Relaxed structures: Im-3m V(110) on Pca21 ZrO2(210)

9 cells of V(110) on 1 of ZrO2(210), with [1-13] along [001]; the film is strained by +4.0% and −1.1% in the plane and −1.4% along its normal. The learned potential PET-MAD placed the film on the substrate, for up to three pairs of terminations. DFT then relaxed up to 6 Å on each side of the interface, with the rest of the substrate held and the rest of the film rigid, and the same atoms of each slab alone.

The interface (O64V54Zr32), relaxed in r2SCAN+rVV10:
150
Lattice="5.0854 0 0 0 11.4182 0 0 0 43.2" pbc="T T F"
O 1.183 0.812 6.707
O 0.908 6.383 6.724
Zr 0.156 10.696 7.378
Zr 2.077 5.038 7.541
O 1.365 9.082 7.515
O 0.933 3.413 7.694
O 3.963 8.962 7.692
O 3.45 3.358 7.788
O 3.495 0.03 8.1
Zr 2.285 1.734 8.142
Zr 0.126 7.461 8.247
O 3.485 6.183 8.435
Zr 2.652 9.583 9.12
O 0.963 10.987 9.196
O 0.988 5.552 9.252
Zr 4.877 3.674 9.393
O 1.147 2.076 9.831
O 1.335 8.084 9.945
O 3.71 1.989 10.046
O 3.888 8.02 10.143
O 3.226 4.455 10.455
Zr 2.62 6.39 10.483
Zr 5.037 0.492 10.789
O 3.323 10.703 10.757
O 0.657 3.892 11.482
Zr 2.471 2.771 11.557
Zr 0.025 8.291 11.824
O 0.736 10.186 11.828
O 1.272 6.563 12.137
O 1.272 1.2 12.317
O 3.814 6.478 12.301
O 3.814 1.115 12.48
O 3.252 8.909 12.763
Zr 2.551 10.823 12.789
O 3.252 3.834 13.093
Zr 0.008 4.964 13.077
Zr 2.551 7.206 13.878
O 0.709 8.336 13.862
Zr 0.008 1.347 14.166
O 0.709 3.261 14.192
O 1.272 11.055 14.475
O 3.814 10.97 14.639
O 1.272 5.692 14.655
O 3.814 5.607 14.819
O 3.252 1.983 15.101
Zr 2.551 3.897 15.127
O 3.252 8.326 15.431
Zr 0.008 9.456 15.415
Zr 2.551 0.28 16.216
O 0.709 1.41 16.201
Zr 0.008 5.839 16.504
O 0.709 7.753 16.53
O 1.272 4.129 16.813
O 3.814 4.044 16.977
O 1.272 10.184 16.993
O 3.814 10.099 17.157
O 3.252 6.475 17.439
Zr 2.551 8.389 17.466
O 3.252 1.4 17.769
Zr 0.008 2.53 17.753
O 0.709 5.902 18.539
Zr 2.551 4.772 18.555
Zr 0.008 10.331 18.842
O 0.709 0.827 18.869
O 1.272 8.621 19.151
O 1.272 3.258 19.331
O 3.814 8.536 19.315
O 3.797 3.173 19.502
Zr 2.557 1.448 19.807
O 3.289 10.972 19.811
O 3.25 5.858 20.146
Zr 5.075 7.011 20.105
Zr 2.56 9.269 20.907
O 0.751 10.421 20.855
Zr 0.028 3.362 21.135
O 0.701 5.3 21.225
O 1.287 1.676 21.44
O 3.81 1.644 21.675
O 1.267 7.738 21.656
O 3.811 7.74 21.821
Zr 2.497 6.073 22.179
Zr 5.067 0.063 22.389
O 3.378 4.141 22.358
O 3.322 10.368 22.488
O 0.751 3.388 23.116
Zr 2.481 2.326 23.274
O 0.795 9.772 23.455
Zr 0.009 7.921 23.605
O 1.183 0.796 23.894
O 1.137 6.117 23.881
O 3.612 6.418 23.963
Zr 4.666 4.679 24.117
O 3.771 0.961 24.383
Zr 2.471 10.598 24.489
O 2.918 3.523 25.028
O 3.606 8.766 25.035
V 0.428 1.029 25.784
V 1.35 6.096 25.989
V 4.158 6.997 26.143
V 3.199 1.78 26.201
V 1.258 3.306 26.344
V 2.056 8.369 26.396
V 4.737 9.607 26.501
V 3.881 4.365 26.563
V 1.951 10.848 27.004
V 4.175 0.075 28.197
V 4.696 2.574 28.289
V 2.908 6.35 28.266
V 1.759 1.317 28.352
V 2.417 3.821 28.38
V 0.172 5.148 28.366
V 0.576 7.515 28.351
V 3.419 8.817 28.423
V 1.008 9.906 28.771
V 3.277 1.921 30.45
V 0.993 3.173 30.424
V 3.807 4.441 30.447
V 1.513 5.677 30.424
V 0.407 0.69 30.451
V 4.333 6.908 30.455
V 2.071 8.166 30.494
V 2.658 10.851 30.459
V 4.798 9.476 30.567
V 4.08 0 32.506
V 1.82 1.268 32.506
V 4.645 2.537 32.506
V 2.385 3.806 32.506
V 0.125 5.074 32.506
V 2.95 6.343 32.506
V 0.69 7.612 32.506
V 3.515 8.881 32.506
V 1.255 10.149 32.506
V 0.402 0.63 34.617
V 3.227 1.899 34.617
V 0.967 3.168 34.617
V 3.792 4.436 34.617
V 1.532 5.705 34.617
V 4.357 6.974 34.617
V 2.097 8.242 34.617
V 4.922 9.511 34.617
V 2.662 10.78 34.617
V 1.809 1.257 36.542
V 4.635 2.525 36.542
V 2.374 3.794 36.542
V 0.114 5.063 36.542
V 2.939 6.331 36.542
V 0.679 7.6 36.542
V 3.505 8.869 36.542
V 1.244 10.137 36.542
V 4.07 11.406 36.542

The strained slab of Im-3m V(110) alone (V54), relaxed in r2SCAN+rVV10:
54
Lattice="5.0854 0 0 0 11.4182 0 0 0 24" pbc="T T F"
V 0.428 0.667 6.968
V 3.253 1.935 6.968
V 0.993 3.204 6.968
V 3.818 4.473 6.968
V 1.558 5.742 6.968
V 4.383 7.01 6.968
V 2.123 8.279 6.968
V 4.948 9.548 6.968
V 2.688 10.816 6.968
V 4.104 0.033 8.901
V 1.844 1.301 8.901
V 4.669 2.57 8.901
V 2.409 3.839 8.901
V 0.148 5.108 8.901
V 2.974 6.376 8.901
V 0.713 7.645 8.901
V 3.539 8.914 8.901
V 1.278 10.182 8.901
V 0.432 0.669 10.994
V 3.257 1.938 10.994
V 0.997 3.206 10.994
V 3.822 4.475 10.994
V 1.562 5.744 10.994
V 4.387 7.012 10.994
V 2.127 8.281 10.994
V 4.952 9.55 10.994
V 2.692 10.819 10.994
V 4.104 0.035 13.026
V 1.844 1.303 13.026
V 4.669 2.572 13.026
V 2.409 3.841 13.026
V 0.149 5.109 13.026
V 2.974 6.378 13.026
V 0.714 7.647 13.026
V 3.539 8.915 13.026
V 1.279 10.184 13.026
V 0.426 0.665 15.137
V 3.252 1.934 15.137
V 0.991 3.203 15.137
V 3.817 4.471 15.137
V 1.556 5.74 15.137
V 4.382 7.009 15.137
V 2.122 8.277 15.137
V 4.947 9.546 15.137
V 2.687 10.815 15.137
V 4.094 0.023 17.062
V 1.834 1.292 17.062
V 4.659 2.56 17.062
V 2.399 3.829 17.062
V 0.139 5.098 17.062
V 2.964 6.366 17.062
V 0.704 7.635 17.062
V 3.529 8.904 17.062
V 1.269 10.172 17.062
